Relaxed structures: Fm-3m Fe3Si(100) on P63/mmc Ru(10-10)

3 cells of Fe3Si(100) on 4 of Ru(10-10), with [001] along [1-210]; the film is strained by +1.4% and −3.8% in the plane and +1.3% along its normal. The learned potential PET-MAD placed the film on the substrate, for up to three pairs of terminations. DFT then relaxed up to 6 Å on each side of the interface, with the rest of the substrate held and the rest of the film rigid, and the same atoms of each slab alone.

The interface (45 Fe, 40 Ru and 15 Si atoms), relaxed in r2SCAN+rVV10:
100
Lattice="-5.3983 0 0 -2.6992 -8.5338 0 0 0 38.4" pbc="T T F"
Ru -5.397 -5.338 6.972
Ru -2.698 -5.338 6.972
Ru -5.397 -1.071 6.972
Ru -2.698 -1.071 6.972
Ru -6.746 -7.471 7.633
Ru -4.047 -7.471 7.633
Ru -4.047 -3.204 7.633
Ru -1.348 -3.204 7.633
Ru -6.749 -5.335 9.157
Ru -4.05 -5.335 9.157
Ru -4.05 -1.068 9.157
Ru -1.35 -1.068 9.157
Ru -5.399 -7.469 9.927
Ru -2.699 -7.469 9.927
Ru -5.399 -3.202 9.927
Ru -2.699 -3.202 9.927
Ru -5.399 -5.334 11.511
Ru -2.7 -5.334 11.511
Ru -5.399 -1.067 11.511
Ru -2.7 -1.067 11.511
Ru -6.749 -7.482 12.273
Ru -4.05 -7.482 12.277
Ru -4.049 -3.188 12.273
Ru -1.35 -3.188 12.277
Ru -6.749 -5.337 13.801
Ru -4.05 -5.334 13.801
Ru -4.05 -1.069 13.91
Ru -1.351 -1.069 13.912
Ru -5.397 -7.478 14.61
Ru -2.705 -7.476 14.609
Ru -5.402 -3.194 14.61
Ru -2.696 -3.195 14.609
Ru -5.4 -5.336 16.018
Ru -2.701 -5.336 16.017
Ru -5.398 -1.07 16.234
Ru -2.702 -1.069 16.234
Ru -6.753 -7.346 16.945
Ru -4.052 -7.336 16.935
Ru -4.047 -3.328 16.944
Ru -1.349 -3.337 16.933
Fe -5.401 -5.338 18.468
Fe -2.7 -5.339 18.468
Fe -5.396 -8.404 18.727
Fe -2.7 -8.402 18.727
Fe -5.404 -2.277 18.728
Fe -2.702 -2.278 18.728
Fe -6.749 -6.778 20.05
Si -4.051 -6.769 20.084
Fe -4.052 -3.903 20.051
Si -1.352 -3.911 20.086
Fe -1.352 -1.073 20.335
Si -4.051 -1.074 20.352
Fe -5.401 -5.341 21.503
Fe -2.702 -5.341 21.503
Fe -5.408 -8.123 21.613
Fe -2.693 -8.123 21.613
Fe -5.393 -2.558 21.613
Fe -2.71 -2.558 21.613
Si -6.751 -6.719 23.03
Fe -4.051 -6.73 23.02
Si -4.05 -3.963 23.03
Fe -1.352 -3.952 23.02
Fe -4.051 -1.074 23.025
Si -1.352 -1.074 23.01
Fe -5.401 -8.186 24.46
Fe -2.701 -8.186 24.46
Fe -5.401 -5.341 24.46
Fe -2.701 -5.341 24.46
Fe -5.401 -2.496 24.46
Fe -2.701 -2.496 24.46
Fe -6.75 -6.763 25.88
Si -4.051 -6.763 25.88
Fe -4.051 -3.919 25.88
Si -1.352 -3.919 25.88
Si -4.051 -1.074 25.88
Fe -1.352 -1.074 25.88
Fe -5.401 -8.186 27.3
Fe -2.701 -8.186 27.3
Fe -5.401 -5.341 27.3
Fe -2.701 -5.341 27.3
Fe -5.401 -2.496 27.3
Fe -2.701 -2.496 27.3
Si -6.75 -6.763 28.72
Fe -4.051 -6.763 28.72
Si -4.051 -3.919 28.72
Fe -1.352 -3.919 28.72
Fe -4.051 -1.074 28.72
Si -1.352 -1.074 28.72
Fe -5.401 -8.186 30.14
Fe -2.701 -8.186 30.14
Fe -5.401 -5.341 30.14
Fe -2.701 -5.341 30.14
Fe -5.401 -2.496 30.14
Fe -2.701 -2.496 30.14
Fe -6.75 -6.763 31.56
Si -4.051 -6.763 31.56
Fe -4.051 -3.919 31.56
Si -1.352 -3.919 31.56
Si -4.051 -1.074 31.56
Fe -1.352 -1.074 31.56

The strained slab of Fm-3m Fe3Si(100) alone (45 Fe and 15 Si atoms), relaxed in r2SCAN+rVV10:
60
Lattice="-5.3983 0 0 -2.6992 -8.5338 0 0 0 25.92" pbc="T T F"
Fe -5.418 -8.186 6.403
Fe -2.676 -8.185 6.41
Fe -5.374 -5.34 6.41
Fe -2.718 -5.339 6.402
Fe -5.419 -2.495 6.402
Fe -2.677 -2.497 6.411
Fe -6.746 -6.757 7.935
Fe -4.047 -3.912 7.935
Fe -1.348 -1.067 7.935
Si -4.047 -6.771 7.974
Si -1.347 -3.927 7.975
Si -4.047 -1.082 7.974
Fe -5.399 -8.184 9.37
Fe -2.695 -8.184 9.37
Fe -5.394 -5.34 9.37
Fe -2.7 -5.34 9.37
Fe -5.399 -2.495 9.37
Fe -2.695 -2.495 9.37
Si -6.746 -6.762 10.813
Fe -4.047 -6.764 10.814
Si -4.047 -3.918 10.813
Fe -1.347 -3.919 10.814
Fe -4.047 -1.074 10.814
Si -1.347 -1.073 10.813
Fe -5.396 -8.186 12.25
Fe -2.697 -8.186 12.25
Fe -5.396 -5.341 12.25
Fe -2.697 -5.341 12.25
Fe -5.396 -2.496 12.25
Fe -2.697 -2.496 12.25
Fe -6.746 -6.763 13.67
Si -4.047 -6.763 13.67
Fe -4.047 -3.919 13.67
Si -1.347 -3.919 13.67
Si -4.047 -1.074 13.67
Fe -1.347 -1.074 13.67
Fe -5.396 -8.186 15.09
Fe -2.697 -8.186 15.09
Fe -5.396 -5.341 15.09
Fe -2.697 -5.341 15.09
Fe -5.396 -2.496 15.09
Fe -2.697 -2.496 15.09
Si -6.746 -6.763 16.51
Fe -4.047 -6.763 16.51
Si -4.047 -3.919 16.51
Fe -1.347 -3.919 16.51
Fe -4.047 -1.074 16.51
Si -1.347 -1.074 16.51
Fe -5.396 -8.186 17.93
Fe -2.697 -8.186 17.93
Fe -5.396 -5.341 17.93
Fe -2.697 -5.341 17.93
Fe -5.396 -2.496 17.93
Fe -2.697 -2.496 17.93
Fe -6.746 -6.763 19.35
Si -4.047 -6.763 19.35
Fe -4.047 -3.919 19.35
Si -1.347 -3.919 19.35
Si -4.047 -1.074 19.35
Fe -1.347 -1.074 19.35

The interface (45 Fe, 40 Ru and 15 Si atoms), relaxed in r2SCAN+rVV10:
100
Lattice="-5.3983 0 0 -2.6992 -8.5338 0 0 0 38.4" pbc="T T F"
Ru -5.397 -5.338 6.954
Ru -2.698 -5.338 6.954
Ru -5.397 -1.071 6.954
Ru -2.698 -1.071 6.954
Ru -6.746 -7.471 7.616
Ru -4.047 -7.471 7.616
Ru -4.047 -3.204 7.616
Ru -1.348 -3.204 7.616
Ru -6.749 -5.335 9.139
Ru -4.05 -5.335 9.139
Ru -4.05 -1.068 9.139
Ru -1.35 -1.068 9.139
Ru -5.399 -7.469 9.909
Ru -2.699 -7.469 9.909
Ru -5.399 -3.202 9.909
Ru -2.699 -3.202 9.909
Ru -5.399 -5.334 11.493
Ru -2.7 -5.334 11.493
Ru -5.399 -1.067 11.493
Ru -2.7 -1.067 11.493
Ru -6.75 -7.456 12.263
Ru -4.047 -7.456 12.261
Ru -4.051 -3.212 12.261
Ru -1.348 -3.212 12.263
Ru -4.048 -1.07 13.796
Ru -1.351 -1.064 13.797
Ru -6.748 -5.333 13.887
Ru -4.049 -5.333 13.886
Ru -2.698 -7.459 14.604
Ru -5.399 -7.447 14.599
Ru -5.399 -3.208 14.604
Ru -2.699 -3.219 14.598
Ru -5.398 -1.066 16.028
Ru -2.699 -1.066 15.986
Ru -5.397 -5.327 16.217
Ru -2.7 -5.338 16.216
Ru -1.359 -3.088 16.949
Ru -6.738 -7.578 16.95
Ru -4.055 -7.575 16.953
Ru -4.041 -3.09 16.952
Si -5.396 -1.06 18.419
Fe -2.697 -1.062 18.439
Si -5.398 -6.566 18.693
Fe -2.698 -6.532 18.737
Fe -5.396 -4.126 18.738
Si -2.696 -4.09 18.696
Fe -6.752 -8.183 19.914
Fe -4.04 -8.182 19.913
Fe -4.054 -2.473 19.913
Fe -1.341 -2.472 19.913
Fe -6.746 -5.329 20.239
Fe -4.047 -5.329 20.239
Fe -5.396 -1.06 21.417
Si -2.697 -1.061 21.402
Fe -5.396 -6.843 21.508
Si -2.696 -6.845 21.495
Si -5.397 -3.811 21.494
Fe -2.697 -3.812 21.506
Fe -6.75 -8.207 22.928
Fe -4.042 -8.207 22.928
Fe -6.746 -5.327 22.92
Fe -4.046 -5.327 22.919
Fe -4.051 -2.448 22.927
Fe -1.342 -2.448 22.927
Si -5.396 -6.75 24.375
Fe -2.697 -6.75 24.375
Fe -5.396 -3.905 24.375
Si -2.697 -3.905 24.375
Si -5.396 -1.06 24.375
Fe -2.697 -1.06 24.375
Fe -6.745 -8.172 25.795
Fe -4.046 -8.172 25.795
Fe -6.746 -5.327 25.795
Fe -4.046 -5.327 25.795
Fe -4.046 -2.483 25.795
Fe -1.347 -2.483 25.795
Fe -5.396 -6.75 27.215
Si -2.697 -6.75 27.215
Si -5.396 -3.905 27.215
Fe -2.697 -3.905 27.215
Fe -5.396 -1.06 27.215
Si -2.697 -1.06 27.215
Fe -6.745 -8.172 28.635
Fe -4.046 -8.172 28.635
Fe -6.746 -5.327 28.635
Fe -4.046 -5.327 28.635
Fe -4.046 -2.483 28.635
Fe -1.347 -2.483 28.635
Si -5.396 -6.75 30.055
Fe -2.697 -6.75 30.055
Fe -5.396 -3.905 30.055
Si -2.697 -3.905 30.055
Si -5.396 -1.06 30.055
Fe -2.697 -1.06 30.055
Fe -6.745 -8.172 31.475
Fe -4.046 -8.172 31.475
Fe -6.746 -5.327 31.475
Fe -4.046 -5.327 31.475
Fe -4.046 -2.483 31.475
Fe -1.347 -2.483 31.475

The strained slab of Fm-3m Fe3Si(100) alone (45 Fe and 15 Si atoms), relaxed in r2SCAN+rVV10:
60
Lattice="-5.3983 0 0 -2.6992 -8.5338 0 0 0 25.92" pbc="T T F"
Si -5.394 -6.749 6.62
Fe -2.695 -6.749 6.556
Fe -5.394 -3.905 6.556
Si -2.695 -3.904 6.62
Si -5.394 -1.06 6.62
Fe -2.695 -1.06 6.556
Fe -6.744 -8.171 7.925
Fe -4.045 -8.171 7.921
Fe -6.744 -5.327 7.921
Fe -4.045 -5.327 7.925
Fe -4.045 -2.482 7.921
Fe -1.346 -2.482 7.925
Fe -5.394 -6.749 9.371
Si -2.695 -6.749 9.366
Si -5.394 -3.905 9.366
Fe -2.695 -3.904 9.371
Fe -5.394 -1.06 9.371
Si -2.695 -1.06 9.366
Fe -6.744 -8.171 10.807
Fe -4.045 -8.171 10.811
Fe -6.744 -5.327 10.811
Fe -4.045 -5.327 10.807
Fe -4.045 -2.482 10.811
Fe -1.346 -2.482 10.807
Si -5.394 -6.749 12.25
Fe -2.695 -6.749 12.25
Fe -5.394 -3.904 12.25
Si -2.695 -3.904 12.25
Si -5.394 -1.06 12.25
Fe -2.695 -1.06 12.25
Fe -6.744 -8.171 13.67
Fe -4.045 -8.171 13.67
Fe -6.744 -5.327 13.67
Fe -4.045 -5.327 13.67
Fe -4.045 -2.482 13.67
Fe -1.346 -2.482 13.67
Fe -5.394 -6.749 15.09
Si -2.695 -6.749 15.09
Si -5.394 -3.904 15.09
Fe -2.695 -3.904 15.09
Fe -5.394 -1.06 15.09
Si -2.695 -1.06 15.09
Fe -6.744 -8.171 16.51
Fe -4.045 -8.171 16.51
Fe -6.744 -5.327 16.51
Fe -4.045 -5.327 16.51
Fe -4.045 -2.482 16.51
Fe -1.346 -2.482 16.51
Si -5.394 -6.749 17.93
Fe -2.695 -6.749 17.93
Fe -5.394 -3.904 17.93
Si -2.695 -3.904 17.93
Si -5.394 -1.06 17.93
Fe -2.695 -1.06 17.93
Fe -6.744 -8.171 19.35
Fe -4.045 -8.171 19.35
Fe -6.744 -5.327 19.35
Fe -4.045 -5.327 19.35
Fe -4.045 -2.482 19.35
Fe -1.346 -2.482 19.35
